Relaxed structures: amorphous SiO2/HfO2 with an oxide layer of 75% Gd and 25% Sc

Each slab has the added oxide between SiO2 below and HfO2 above. Learned potentials melted, quenched and relaxed it. DFT then relaxed only its middle, for up to 12 steps.

A slab (Gd6Hf24O108Sc2Si24), relaxed in r2SCAN:
164
Lattice="10.5 0 0 0 10.5 0 0 0 29" pbc="T T F"
O 4.816 9.271 5.217
O 5.303 1.534 5.343
O 2.946 6.941 5.44
O 7.318 10.379 5.428
O 1.127 8.597 5.531
O 5.71 4.229 5.644
Si 5.718 0.02 5.791
O 1.994 0.681 5.86
O 5.503 6.865 5.925
Si 4.252 7.87 5.933
O 0.053 6.23 6.007
O 7.854 5.862 6.143
Si 1.434 7.113 6.126
O 9.991 10.393 6.134
Si 5.011 2.874 6.225
O 3.381 3.003 6.191
O 0.699 2.908 6.301
Si 8.499 0.38 6.44
O 8.59 2.023 6.418
Si 6.28 5.552 6.431
Si 1.025 9.971 6.359
Si 2.096 2.129 6.616
Si 9.253 5.872 6.975
Si 9.8 2.844 7.148
O 5.594 0.103 7.414
O 3.852 8.416 7.4
O 9.397 4.352 7.514
O 1.685 7.072 7.745
O 5.571 2.79 7.77
O 1.512 9.627 7.889
O 8.112 10.235 7.883
O 6.005 5.307 8.032
O 2.183 1.842 8.221
O 9.069 6.907 8.239
Si 2.499 8.381 8.281
O 10.091 1.973 8.484
Si 6.66 10.375 8.596
Si 5.738 3.947 8.909
Si 1.023 1.99 9.341
O 6.204 9.036 9.357
O 4.208 3.953 9.484
O 6.874 0.989 9.769
O 2.736 8.297 9.843
Si 8.944 6.661 9.864
O 1.595 3.304 10.145
O 6.713 3.886 10.155
O 9.096 5.074 10.236
O 0.839 0.744 10.348
O 7.493 7.066 10.416
Si 2.993 4.09 10.524
O 4.925 7.047 10.525
O 2.611 5.688 10.618
Si 6.223 8.032 10.623
O 10.03 7.483 10.725
Si 3.331 7.149 10.812
O 8.67 2.543 10.99
Si 8.102 4.053 10.979
Si 7.712 1.23 11.146
O 8.904 0.094 11.483
Si 0.065 0.254 11.673
O 3.495 3.704 12.013
O 6.234 8.815 12.043
O 0.573 9.305 12.163
O 3.032 7.551 12.312
Si 10.355 7.832 12.294
O 6.717 1.226 12.417
O 7.769 4.485 12.495
O 0.298 1.38 12.806
O 0.598 6.574 13.014
O 9.106 8.04 13.333
Gd 4.758 2.349 13.412
Gd 2.631 5.428 13.374
Gd 4.579 8.425 13.641
Gd 7.743 9.801 13.618
O 2.869 1.192 13.665
Si 1.417 1.851 13.889
O 4.67 6.293 13.943
O 1.548 3.453 14.129
Si 7.818 4.204 14.103
O 6.473 3.393 14.576
O 9.241 3.668 14.596
O 7.54 5.643 14.854
Gd 9.916 6.327 14.913
O 2.986 9.073 14.938
O 3.975 4.028 15.045
O 6.37 8.826 15.027
O 4.989 0.973 15.132
O 8.278 0.894 15.155
O 0.947 1.311 15.369
Hf 5.51 5.298 15.446
O 1.679 5.747 15.46
Sc 3.111 0.357 15.875
Sc 6.628 1.596 16.071
Hf 9.652 2.204 16.112
O 0.064 7.983 16.091
Hf 2.141 3.839 16.215
O 4.724 6.965 16.531
Gd 2.385 7.692 16.477
O 0.324 3.57 16.926
O 7.915 2.955 17.003
Hf 6.051 8.752 16.985
O 3.071 2.219 17.245
O 4.184 9.662 17.308
O 5.961 4.915 17.416
O 8.078 8.29 17.42
O 1.662 9.586 17.445
O 6.678 0.126 17.46
Hf 10.09 9.192 17.577
O 9.945 0.827 17.701
O 3.094 4.777 17.827
Hf 4.624 6.21 18.518
Hf 7.168 3.794 18.69
O 3.14 7.607 18.749
O 5.589 2.428 18.826
O 6.073 7.587 18.764
Hf 3.481 3.154 18.983
O 10.028 7.899 18.985
Hf 3.057 9.553 19.018
Hf 8.116 7.53 19.319
Hf 6.7 0.735 19.368
Hf 0.014 1.634 19.479
O 8.306 2.236 19.501
O 1.543 2.862 19.54
O 8.093 5.424 19.471
O 4.779 4.688 19.802
O 8.125 9.795 19.788
O 4.865 10.282 19.785
O 1.281 10.497 19.784
O 3.099 1.083 21.418
O 6.595 1.079 21.419
O 10.099 1.078 21.424
O 3.101 6.333 21.425
O 6.597 6.329 21.428
O 10.096 6.328 21.428
O 3.094 3.806 21.62
O 6.595 3.805 21.619
O 10.1 3.802 21.619
O 3.095 9.057 21.623
O 6.598 9.052 21.618
O 10.096 9.053 21.615
Hf 1.347 4.917 21.913
Hf 4.845 4.919 21.913
Hf 8.348 4.918 21.91
Hf 1.345 10.169 21.905
Hf 4.848 10.167 21.906
Hf 8.346 10.168 21.905
Hf 3.096 2.33 23.005
Hf 6.595 2.331 23.003
Hf 10.097 2.332 23.006
Hf 3.096 7.583 23.01
Hf 6.597 7.58 23.01
Hf 10.097 7.585 23.007
O 1.354 1.036 23.378
O 4.848 1.036 23.377
O 8.339 1.04 23.375
O 1.345 3.477 23.438
O 4.842 3.477 23.434
O 8.348 3.479 23.43
O 1.353 6.289 23.382
O 4.847 6.286 23.387
O 8.348 6.288 23.383
O 1.342 8.73 23.432
O 4.848 8.726 23.431
O 8.347 8.73 23.431

A slab (Gd6Hf24O108Sc2Si24), relaxed in r2SCAN:
164
Lattice="10.5 0 0 0 10.5 0 0 0 29" pbc="T T F"
O 3.835 1.949 5.225
O 5.42 7.312 5.224
O 4.566 9.791 5.308
O 7.179 9.641 5.386
O 4.214 4.76 5.472
O 2.009 0.063 5.659
O 0.617 8.298 5.716
O 9.753 10.49 5.717
O 2.869 7.014 5.763
Si 5.799 8.831 5.79
Si 3.579 0.453 5.868
O 0.619 5.64 5.851
Si 4.319 6.324 5.968
O 7.817 1.751 6.075
Si 3.627 3.347 6.071
Si 8.202 0.136 6.197
O 2.006 3.444 6.249
Si 0.658 9.84 6.213
Si 1.352 7.005 6.312
O 9.778 3.491 6.359
Si 0.667 4.243 6.681
Si 8.435 2.931 7.059
O 3.978 0.544 7.446
O 5.976 8.555 7.383
O 4.425 3.103 7.467
O 7.401 4.099 7.582
O 4.625 6.351 7.57
O 0.725 9.852 7.822
O 8.092 10.269 7.792
O 1.272 7.04 7.945
O 9.22 5.992 8.152
Si 4.677 1.736 8.305
O 0.771 4.534 8.28
O 8.822 2.155 8.426
Si 5.634 7.336 8.396
O 6.238 1.427 8.629
Si 7.903 5.204 8.716
Si 0.242 6.015 8.67
Si 7.788 0.97 8.84
O 6.863 6.361 8.846
Si 1.156 9.866 9.413
O 4.946 7.95 9.718
O 4.048 1.619 9.784
O 2.556 9.05 9.771
O 1.528 0.907 9.877
O 10.444 9.252 10.243
O 8.053 0.377 10.287
O 8.08 4.795 10.293
O 0.191 6.32 10.253
O 2.837 6.53 10.515
Si 3.55 8.028 10.55
Si 2.756 1.516 10.738
O 2.631 3.058 11.225
Si 1.448 6.347 11.292
O 7.425 7.291 11.464
Si 7.639 5.692 11.654
Gd 9.506 8.112 11.749
Si 8.423 0.743 11.822
O 9.602 1.778 12.026
O 2.951 0.705 12.124
O 1.329 4.962 12.106
O 3.915 8.313 12.107
O 6.29 4.956 12.199
O 6.936 1.335 12.298
O 1.131 7.494 12.348
Si 2.511 3.917 12.566
O 8.946 5.599 12.646
O 8.478 9.825 12.631
Gd 6.039 9.146 12.76
Gd 9.966 3.636 13.054
O 3.776 4.801 13.059
Si 5.356 4.577 13.469
Si 3.011 0.259 13.687
Si 6.813 2.119 13.707
O 5.411 2.951 13.717
O 1.701 3.179 13.726
Sc 2.52 7.869 13.933
O 1.809 9.709 14.039
O 4.522 10.256 13.997
O 8.059 3.095 14.053
O 6.433 8.048 14.412
O 5.819 5.344 14.778
O 6.83 1.069 14.915
O 2.881 1.35 14.876
O 0.887 7.398 15.108
O 10.488 4.104 15.328
O 3.699 7.626 15.498
O 0.119 1.256 15.722
Hf 1.521 2.61 15.746
Hf 10.055 6.086 15.748
Hf 6.831 6.744 15.744
O 8.784 7.648 15.652
Gd 10.396 9.436 15.867
Gd 4.886 1.111 16.022
Gd 8.46 2.264 16.178
O 8.207 5.28 16.453
O 3.372 2.705 16.834
O 8.458 0.105 16.898
O 6.384 2.535 17.105
Hf 3.732 8.194 17.297
O 5.107 9.744 17.318
O 2.224 9.544 17.412
O 5.806 6.802 17.509
O 0.046 6.208 17.635
O 1.121 2.984 17.808
O 10.208 9.036 18.156
O 3.179 6.405 18.288
O 8.68 3.09 18.385
Sc 8.659 5.157 18.409
Hf 8.625 10.125 18.721
Hf 3.187 2.826 18.759
Hf 6.407 2.846 18.991
O 4.727 4.146 19.025
O 4.765 1.447 19.068
Hf 1.221 9.935 19.107
Hf 1.294 6.175 19.172
Hf 5.102 6.164 19.213
Hf 5.556 9.934 19.271
O 10.091 0.834 19.376
Hf 10.485 2.847 19.364
O 4.585 8.222 19.444
O 7.303 8.748 19.426
O 7.247 0.995 19.636
O 7.053 4.857 19.595
O 2.125 1.25 19.676
O 2.184 4.446 19.741
O 10.139 4.821 19.675
O 1.776 8.107 19.75
O 0.798 2.898 21.309
O 6.044 2.913 21.308
O 0.802 6.401 21.31
O 6.047 6.403 21.308
O 0.795 9.906 21.303
O 6.046 9.901 21.301
O 3.323 2.908 21.507
O 8.572 2.907 21.502
O 3.325 6.405 21.503
O 8.577 6.401 21.497
O 3.323 9.906 21.496
O 8.569 9.903 21.507
Hf 2.207 1.155 21.79
Hf 7.46 1.155 21.789
Hf 2.21 4.656 21.795
Hf 7.456 4.656 21.793
Hf 2.21 8.156 21.787
Hf 7.459 8.15 21.789
Hf 4.793 2.907 22.893
Hf 10.044 2.902 22.891
Hf 4.795 6.406 22.893
Hf 10.043 6.401 22.89
Hf 4.793 9.905 22.884
Hf 10.046 9.902 22.889
O 0.837 1.15 23.263
O 3.646 1.154 23.315
O 6.086 1.157 23.256
O 8.897 1.156 23.317
O 0.836 4.651 23.265
O 3.646 4.659 23.324
O 6.087 4.658 23.267
O 8.896 4.656 23.319
O 8.897 8.148 23.317
O 0.837 8.157 23.257
O 3.646 8.159 23.314
O 6.087 8.156 23.26

A slab (Gd6Hf24O108Sc2Si24), relaxed in r2SCAN:
164
Lattice="10.5 0 0 0 10.5 0 0 0 29" pbc="T T F"
O 3.696 0.195 5.143
O 1.957 2.213 5.181
O 0.95 10.071 5.23
O 6.264 9.827 5.343
O 7.103 7.134 5.516
O 8.821 9.131 5.526
Si 2.177 0.62 5.603
O 6.562 4.452 5.611
O 9.173 5.46 5.607
O 1.336 4.87 5.697
O 0.394 7.495 5.858
Si 5.102 0.3 5.999
Si 2.313 3.588 6.047
O 3.919 3.954 5.955
Si 7.304 8.705 5.971
Si 10.387 9.056 6.014
O 5.554 1.892 6.119
Si 7.601 5.665 6.053
Si 0.138 5.901 6.208
Si 5.445 3.518 6.413
O 2.238 0.575 7.211
O 4.855 10.169 7.484
O 2.057 3.175 7.594
O 6.982 8.707 7.584
O 10.259 9.547 7.556
O 7.612 5.646 7.676
O 0.058 5.784 7.822
O 5.776 3.847 8.003
Si 1.889 1.726 8.279
Si 5.565 8.991 8.349
O 4.657 7.613 8.389
O 2.045 7.311 8.547
O 0.335 1.472 8.675
Si 6.919 4.729 8.807
Si 10.296 10.442 8.885
Si 0.732 6.497 9.098
O 8.757 0.095 9.42
O 3.062 1.706 9.381
Si 3.373 7.592 9.408
O 8.197 3.916 9.519
O 1.294 5.185 9.869
O 5.979 9.257 9.885
O 3.315 9.12 10.02
O 0.728 9.797 10.007
O 10.434 7.469 10.118
O 6.061 5.118 10.177
O 3.421 6.438 10.614
Si 3.557 2.314 10.768
O 5.126 2.668 10.847
Si 8.589 0.432 11.009
Si 8.675 3.49 11.04
Si 2.36 5.244 11.062
O 9.121 1.948 11.198
O 2.813 3.665 11.246
Si 0.21 8.744 11.252
Si 5.878 4.027 11.414
Si 3.117 9.881 11.447
Si 6.158 9.449 11.473
O 7.065 0.3 11.566
O 9.853 4.382 11.694
O 3.04 1.067 11.764
O 9.49 9.827 11.768
O 7.349 3.68 11.96
O 1.788 9.211 12.072
O 4.607 9.614 12.116
O 1.619 5.553 12.449
O 6.713 8.289 12.434
O 10.431 7.821 12.601
O 5.041 4.506 12.705
Si 0.275 4.78 12.987
Sc 2.086 2.058 13.773
Gd 8.514 7.404 13.762
O 0.771 3.532 13.905
O 9.961 5.682 14.033
Gd 4.982 8.308 14.133
Sc 0.936 8.944 14.086
Si 5.218 5.228 14.167
O 6.703 5.926 14.323
O 4.094 6.325 14.321
O 1.368 0.409 14.413
O 2.889 8.817 14.629
O 4.874 0.038 14.947
O 9.714 8.666 15.025
O 3.198 1.982 15.345
O 5.322 4.25 15.505
O 6.682 8.549 15.612
Hf 2.926 10.414 15.81
O 8.471 3.792 15.957
Gd 10.38 4.945 16.114
O 8.584 6.455 16.203
Hf 7.114 5.197 16.313
O 8.052 0.349 16.426
Hf 6.145 10.323 16.41
O 1.48 9.321 16.82
Gd 8.655 8.617 16.896
Gd 4.121 3.114 17.067
O 1.951 3.943 17.067
O 4.257 9.495 17.204
Gd 8.284 2.251 17.538
O 5.992 1.397 17.846
O 0.164 6.485 17.838
O 6.168 6.534 17.854
O 2.811 1.495 18.047
O 10.314 1.338 18.077
O 6.966 4.087 18.125
O 9.885 3.931 18.348
O 3.085 7.142 18.292
Hf 1.25 8.143 18.319
O 6.699 9.303 18.34
Hf 1.165 2.817 18.487
Hf 4.942 8.099 18.45
O 9.804 8.959 18.798
O 4.422 4.416 19.034
Hf 6.372 5.373 19.486
Hf 6.312 0.37 19.606
Hf 10.171 5.528 19.561
Hf 10.207 0.162 19.658
Hf 3.119 0.387 19.701
Hf 3.017 5.621 19.682
O 1.585 9.597 19.679
O 1.456 4.322 19.817
O 8.246 1.091 19.93
O 4.653 9.531 19.853
O 8.26 6.15 19.969
O 1.313 1.553 20.201
O 4.763 1.558 20.212
O 4.851 6.748 20.154
O 1.224 6.835 20.169
O 3.027 0.281 21.779
O 6.531 0.281 21.779
O 10.03 0.281 21.78
O 3.034 5.532 21.779
O 6.536 5.531 21.776
O 10.031 5.53 21.778
O 3.035 2.809 21.979
O 6.537 2.81 21.976
O 10.034 2.809 21.977
O 3.034 8.06 21.974
O 6.533 8.059 21.971
O 10.034 8.059 21.974
Hf 1.283 1.697 22.265
Hf 4.787 1.699 22.264
Hf 8.284 1.696 22.265
Hf 1.284 6.948 22.261
Hf 4.783 6.947 22.259
Hf 8.284 6.947 22.258
Hf 3.035 4.283 23.366
Hf 6.537 4.286 23.364
Hf 10.034 4.283 23.365
Hf 3.033 9.534 23.364
Hf 6.532 9.532 23.363
Hf 10.032 9.533 23.364
O 1.281 0.329 23.738
O 4.781 0.33 23.735
O 8.282 0.33 23.74
O 1.285 5.578 23.734
O 4.787 5.579 23.733
O 8.284 5.582 23.736
O 1.284 3.137 23.793
O 4.788 3.139 23.79
O 8.285 3.14 23.79
O 1.283 8.388 23.786
O 4.784 8.387 23.787
O 8.281 8.389 23.783

A slab (Gd6Hf24O108Sc2Si24), relaxed in r2SCAN:
164
Lattice="10.5 0 0 0 10.5 0 0 0 29" pbc="T T F"
O 8.274 3.358 5.096
O 6.327 1.685 5.178
O 5.627 4.313 5.412
O 10.084 5.055 5.505
O 4.597 10.316 5.538
O 1.891 0.118 5.636
Si 6.782 3.162 5.668
O 0.167 2.249 5.811
O 9.786 10.264 5.937
Si 9.652 3.538 5.952
O 1.067 7.062 5.958
O 9.02 7.674 5.978
O 7.184 9.766 6.04
Si 5.993 0.391 6.106
O 3.271 8.268 6.178
Si 0.534 0.724 6.34
O 3.303 5.57 6.253
Si 10.114 6.482 6.316
Si 3.222 9.884 6.258
Si 8.67 9.215 6.468
Si 4.653 4.762 6.677
Si 2.508 6.942 6.67
O 6.888 3.154 7.296
O 4.352 3.371 7.514
O 9.363 3.619 7.535
O 5.704 0.952 7.629
O 5.41 5.811 7.643
O 3.261 10.345 7.81
O 9.987 6.098 7.908
O 0.81 0.624 7.97
Si 5.638 2.513 8.102
O 8.748 9.251 8.09
O 2.224 7.022 8.262
Si 9.175 4.836 8.574
O 6.569 7.898 8.588
O 7.698 5.417 8.838
Si 6.348 6.304 8.843
Si 2.168 0.381 8.859
Si 7.875 8.644 9.286
O 2.581 1.773 9.54
O 5.543 2.525 9.68
Si 2.305 6.686 9.847
O 9.754 4.975 10.123
O 2.677 5.162 10.101
O 2.056 9.8 10.06
O 8.738 7.582 10.166
O 7.374 9.836 10.249
O 5.732 5.968 10.335
O 0.841 7.12 10.411
O 4.773 9.829 10.429
Si 9.885 6.563 10.689
O 3.328 7.66 10.672
Si 3.325 9.252 10.908
O 7.803 3.096 10.973
Gd 2.915 3.263 10.954
Si 6.326 2.6 11.091
Si 6.136 10.046 11.267
O 6.165 1.132 11.813
O 5.307 3.724 11.802
Si 5.756 5.347 11.846
O 0.847 3.28 12.013
O 9.698 6.321 12.276
O 3.232 9.745 12.447
Gd 9.036 4.032 12.454
O 7.16 5.524 12.618
O 6.325 9.207 12.623
O 0.414 0.768 12.865
O 4.702 6.058 12.857
O 2.751 1.838 13.079
Si 1.123 2.222 13.189
O 1.8 6.175 13.611
Si 3.307 0.342 13.658
O 8.282 2.264 13.784
O 10.476 8.779 13.773
Hf 0.077 6.778 14.057
Gd 6.462 7.364 14.077
Si 0.578 10.23 14.095
Gd 6.839 0.451 14.223
O 4.698 0.503 14.377
Hf 3.506 5.871 14.511
O 0.562 2.755 14.6
O 2.112 10.288 14.631
O 9.354 5.155 14.665
O 7.646 8.958 15.007
O 3.897 4.107 15.247
O 4.601 7.316 15.328
O 10.188 0.292 15.36
Hf 9.285 2.223 15.488
O 7.239 6.241 15.906
Si 8.405 5.124 16.023
O 10.486 7.365 15.97
Sc 9.309 9.084 15.999
O 7.882 3.616 16.242
O 7.785 0.981 16.254
O 2.603 5.996 16.409
Hf 3.366 4.169 17.123
O 9.236 5.548 17.369
Sc 3.922 7.332 17.375
O 9.679 2.49 17.538
O 2.829 2.176 17.609
Hf 0.793 6.271 17.602
O 1.401 4.246 17.716
O 5.513 3.149 17.913
O 9.05 8.726 17.908
Gd 7.433 7.24 18.025
O 5.54 8.329 17.97
Hf 7.502 1.923 18.058
O 2.1 7.939 18.057
O 4.44 5.496 18.281
Hf 0.873 2.211 18.476
O 6.031 0.594 18.627
Hf 4.336 1.702 18.778
O 0.857 0.223 18.936
O 8.586 0.869 19.255
O 0.232 6.12 19.394
O 7.196 5.697 19.478
O 3.69 0.039 19.56
Hf 5.704 4.421 19.643
Gd 9.29 4.595 19.601
Hf 2.097 9.216 19.638
Hf 5.487 9.379 19.67
Hf 9.276 9.643 19.682
O 7.276 3.117 19.863
O 7.413 8.617 20.036
O 0.327 2.962 20.129
O 4.111 3.054 20.143
O 3.914 8.168 20.152
O 0.354 8.508 20.238
O 2.143 4.277 21.785
O 5.644 4.281 21.786
O 9.135 4.282 21.787
O 2.142 9.526 21.78
O 5.643 9.53 21.782
O 9.134 9.53 21.781
O 2.146 1.751 21.976
O 5.647 1.753 21.981
O 9.145 1.754 21.979
O 2.145 7 21.978
O 5.645 7.002 21.982
O 9.144 7.003 21.979
Hf 0.396 2.866 22.267
Hf 3.896 2.866 22.267
Hf 7.395 2.871 22.27
Hf 0.396 8.114 22.263
Hf 3.897 8.115 22.264
Hf 7.394 8.12 22.267
Hf 2.146 0.279 23.363
Hf 5.646 0.28 23.367
Hf 9.144 0.281 23.366
Hf 2.145 5.529 23.368
Hf 5.646 5.53 23.371
Hf 9.144 5.531 23.37
O 0.394 4.235 23.738
O 3.895 4.235 23.741
O 7.393 4.237 23.749
O 0.393 9.485 23.733
O 3.894 9.484 23.735
O 7.393 9.486 23.743
O 0.397 1.426 23.792
O 3.895 1.425 23.793
O 7.396 1.428 23.794
O 0.396 6.677 23.793
O 3.894 6.677 23.795
O 7.396 6.679 23.796

A slab (Gd6Hf24O108Sc2Si24), relaxed in r2SCAN:
164
Lattice="10.5 0 0 0 10.5 0 0 0 30" pbc="T T F"
O 10.432 10.447 5.47
O 2.629 0.649 5.571
O 0.204 5.222 5.568
O 7.85 9.579 5.593
O 0.784 2.546 5.749
O 2.8 4.302 5.688
O 5.471 4.987 5.8
O 8.093 5.905 5.759
O 9.876 7.841 5.922
O 6.049 7.687 5.953
O 5.212 10.276 5.967
Si 1.084 0.961 6.052
Si 1.238 4.073 6.149
Si 9.383 9.387 6.163
O 4.524 2.376 6.283
Si 6.55 6.152 6.266
Si 9.622 6.257 6.269
Si 4.026 0.804 6.44
Si 4.257 4.004 6.383
Si 6.425 9.243 6.351
O 1.032 0.646 7.639
O 1.184 4.244 7.761
O 9.28 9.691 7.769
O 4.113 4.438 7.94
O 6.723 6.075 7.861
O 9.85 6.064 7.887
O 3.598 0.367 7.973
O 6.734 9.429 7.953
Si 8.024 10.09 8.717
Si 2.177 0.593 8.762
O 7.815 1.216 8.807
Si 0.467 5.274 8.781
O 5.628 2.714 9.087
Si 4.749 4.053 9.366
O 1.51 6.268 9.446
Si 6.584 6.361 9.418
O 2.334 1.905 9.709
Si 7.008 2.187 9.78
O 1.813 9.945 9.827
O 5.96 7.707 9.932
O 5.668 5.181 10.017
O 8.078 6.168 9.992
O 10.216 4.576 10.102
O 7.907 3.46 10.201
O 8.164 9.538 10.2
O 3.412 7.607 10.371
O 3.677 3.823 10.548
Si 8.637 4.816 10.602
Si 2.032 6.937 10.826
O 4.893 9.778 10.771
Si 3.084 2.417 11.048
Si 4.806 8.163 10.974
O 6.709 1.351 11.131
O 1.021 8.102 11.416
Si 1.275 9.746 11.36
Si 5.516 0.409 11.723
O 10.466 0.048 11.753
O 4.23 1.466 11.752
O 2.066 5.947 12.098
O 8.769 5.08 12.183
O 2.118 2.6 12.327
Gd 8.53 9.794 12.259
Gd 0.563 4.264 12.446
O 4.923 7.66 12.486
O 2.406 9.936 12.526
O 8.372 7.724 13.032
O 6.234 10.203 12.98
Si 8.706 6.204 13.488
Sc 2.958 1.086 13.605
O 9.982 2.842 13.568
Gd 2.144 7.776 13.836
O 10.24 5.806 13.976
Gd 5.886 8.24 14.347
O 4.615 1.634 14.441
O 7.505 5.82 14.49
O 7.93 1.424 14.618
O 0.366 8.468 14.813
O 3.76 8.928 14.834
Si 9.303 2.244 14.875
O 2.317 0.486 15.478
O 2.327 6.306 15.522
O 10.319 1.144 15.574
Hf 6.153 1.435 15.605
O 1.724 3.065 15.775
O 5.172 6.734 15.855
O 9.259 3.422 16.04
Gd 0.466 5.075 16.017
Sc 6.396 5.138 16.034
O 5.844 9.94 15.984
Si 1.268 1.542 16.117
O 6.689 3.218 16.288
Si 10.21 8.366 16.258
O 8.922 9.346 16.467
Hf 3.905 10.012 16.498
O 9.576 6.858 16.677
Hf 3.624 6.456 17.089
O 4.506 1.414 17.237
O 4.709 4.719 17.387
O 0.859 8.598 17.43
O 6.982 1.24 17.666
O 1.523 1.405 17.724
O 3.784 8.424 17.698
Hf 8.2 3.01 17.846
Gd 3.202 3.136 17.813
O 1.961 5.123 17.818
O 7.418 5.209 17.822
O 6.813 8.387 18.144
Hf 8.073 10.083 18.091
Hf 8.302 6.953 18.449
O 9.285 1.217 18.557
O 10.009 3.664 18.674
O 4.609 6.525 19.131
O 9.205 8.802 19.173
Hf 5.207 8.437 19.335
Hf 5.641 1.442 19.355
Hf 0.503 1.552 19.418
Hf 5.779 4.847 19.426
O 9.965 6.458 19.373
Hf 0.637 8.344 19.373
O 4.511 10.308 19.372
O 7.059 3.168 19.466
Hf 0.798 4.987 19.464
O 4.555 3.159 19.583
O 1.799 3.124 19.847
O 1.854 6.79 19.891
O 1.306 10.214 19.94
O 7.081 10.463 19.938
O 7.201 6.501 20.06
O 5.693 8.473 21.342
O 0.466 1.501 21.54
O 0.605 4.914 21.523
O 5.714 5.073 21.495
O 0.521 8.361 21.595
O 3.03 8.445 21.625
O 5.841 1.479 21.682
O 3.107 4.983 21.684
O 3.047 1.327 21.77
Hf 2.207 3.19 21.912
Hf 2 6.645 21.931
Hf 7.033 10.14 21.918
O 8.302 4.683 21.974
Hf 1.918 10.141 21.995
Hf 7.243 6.51 22.102
O 8.278 8.535 22.145
O 8.352 1.051 22.57
Hf 4.517 8.418 23.039
Hf 7.154 2.988 23.06
Hf 9.881 4.869 23.158
Hf 4.636 5.119 23.193
Hf 9.939 8.21 23.196
Hf 4.569 1.232 23.292
Hf 10.114 1.531 23.291
O 0.877 3.195 23.438
O 3.793 3.196 23.363
O 0.686 6.621 23.5
O 3.373 6.736 23.529
O 5.865 6.947 23.476
O 5.812 9.954 23.488
O 8.746 6.561 23.619
O 0.285 10.106 23.644
O 3.262 10.078 23.601
O 8.964 3.141 24
O 6.325 4.474 23.98
O 6.094 1.922 24.3

A slab (Gd6Hf24O108Sc2Si24), relaxed in r2SCAN:
164
Lattice="10.5 0 0 0 10.5 0 0 0 29" pbc="T T F"
O 8.019 7.15 5.141
O 6.321 9.27 5.246
O 5.318 6.712 5.392
O 4.869 4.063 5.533
O 8.17 0.663 5.596
Si 6.573 7.713 5.719
O 5.598 1.404 5.768
O 0.346 6.641 5.788
O 3.066 2.214 5.946
Si 6.651 0.181 6.033
O 2.818 5.676 6.039
Si 4.449 5.534 6.133
O 0.367 1.914 6.184
Si 9.285 6.987 6.179
Si 4.62 2.615 6.266
O 8.524 3.012 6.365
Si 9.27 1.555 6.461
O 1.88 10.378 6.511
Si 1.857 1.486 6.743
Si 1.638 6.504 6.79
O 9.398 8.479 6.832
O 8.886 5.684 7.062
O 2.342 7.92 7.11
O 6.735 7.722 7.339
Si 8.494 4.187 7.478
O 6.513 10.289 7.631
O 4.791 5.529 7.729
Si 1.972 9.331 7.745
O 9.37 0.597 7.784
O 4.869 2.918 7.867
Si 9.541 9.507 8.088
O 7.057 4.287 8.178
O 2.27 1.735 8.331
O 1.124 5.967 8.256
Si 6.81 8.898 8.448
O 9.59 3.572 8.506
Si 5.484 4.293 8.523
O 0.569 9.319 8.581
O 3.149 9.835 8.737
O 8.342 9.037 9.062
Si 1.877 2.378 9.741
O 2.215 3.989 9.833
Si 1.254 5.377 9.804
O 5.958 8.694 9.786
Si 9.718 3.36 10.095
O 5.311 4.459 10.07
O 0.355 2.212 10.265
Si 3.112 10.242 10.37
O 10.359 4.816 10.498
O 2.736 1.363 10.692
O 1.81 6.568 10.73
O 8.376 2.763 10.752
O 7.056 0.394 10.918
O 2.198 9.172 11.137
Si 5.983 9.621 11.146
O 4.524 10.27 11.134
O 10.249 8.235 11.193
Si 1.258 7.897 11.537
Si 7.348 1.849 11.629
Si 5.787 4.432 11.63
O 5.996 2.755 11.888
O 7.221 5.166 11.861
O 4.555 4.856 12.507
O 6.461 8.856 12.46
Gd 8.835 9.125 12.497
Gd 3.384 2.991 12.835
O 7.987 1.451 13.051
O 1.393 7.616 13.151
Si 7.995 5.589 13.256
O 8.407 7.139 13.307
O 9.216 4.5 13.44
O 1.477 3.966 13.572
O 2.698 1.166 13.736
O 10.305 10.367 13.686
Si 10.495 3.921 14.269
O 6.868 5.519 14.438
O 10.29 2.325 14.635
Sc 6.49 7.764 14.557
Hf 1.311 0.54 14.814
Hf 8.722 1.043 14.808
O 4.242 3.485 14.822
Si 1.374 7.752 14.752
O 7.95 9.603 14.781
O 2.068 9.164 15.264
O 10.406 7.694 15.491
O 2.259 6.636 15.555
O 4.867 7.985 15.551
O 0.197 4.668 15.682
Gd 6.087 3.895 15.771
Gd 2.432 4.221 15.771
O 7.395 2.006 15.98
O 10.149 0.191 16.286
O 7.469 7.474 16.345
Hf 8.947 8.815 16.349
O 2.016 1.995 16.667
Sc 3.331 8.041 16.697
Gd 0.262 6.191 17.414
O 5.223 2.688 17.528
O 5.789 5.281 17.622
O 2.135 5.003 17.735
O 8.049 10.068 17.688
O 8.757 5.166 17.775
O 5.314 0.185 17.914
Hf 0.403 1.196 17.983
Hf 7.041 1.433 17.969
O 2.17 10.482 17.959
Hf 3.68 1.436 18.104
O 1.531 7.88 18.109
O 9.039 1.897 18.162
Hf 7.345 6.463 18.159
O 9.254 7.833 18.225
O 3.951 8.325 18.726
O 0.769 2.72 19.18
Hf 5.372 4.158 19.333
O 6.927 2.837 19.398
O 3.602 2.863 19.44
Gd 9.045 3.746 19.417
O 6.94 8.106 19.397
Hf 2.11 9.16 19.402
Hf 2.035 4.28 19.536
Hf 8.65 9.312 19.451
Hf 5.406 9.418 19.488
O 0.108 10.252 19.593
O 7.143 0.178 19.938
O 0.296 5.367 19.88
O 7.055 5.41 19.931
O 3.699 0.135 19.956
O 3.759 5.364 19.998
O 1.921 4.213 21.579
O 5.417 4.215 21.581
O 8.926 4.217 21.581
O 1.917 9.464 21.574
O 5.427 9.465 21.575
O 8.921 9.467 21.574
O 1.925 1.492 21.762
O 5.42 1.493 21.767
O 8.923 1.492 21.767
O 1.922 6.739 21.772
O 5.422 6.741 21.769
O 8.92 6.741 21.77
Hf 0.173 0.373 22.054
Hf 3.671 0.375 22.053
Hf 7.171 0.376 22.055
Hf 0.171 5.622 22.064
Hf 3.671 5.622 22.064
Hf 7.17 5.625 22.061
Hf 1.924 2.957 23.16
Hf 5.421 2.958 23.162
Hf 8.925 2.958 23.16
Hf 1.921 8.208 23.158
Hf 5.423 8.21 23.158
Hf 8.921 8.212 23.159
O 3.667 4.248 23.538
O 0.176 4.251 23.538
O 7.172 4.251 23.532
O 0.171 9.502 23.529
O 3.669 9.499 23.521
O 7.173 9.504 23.53
O 0.175 1.808 23.581
O 3.671 1.805 23.587
O 7.171 1.811 23.583
O 0.17 7.061 23.587
O 3.674 7.059 23.59
O 7.17 7.062 23.587
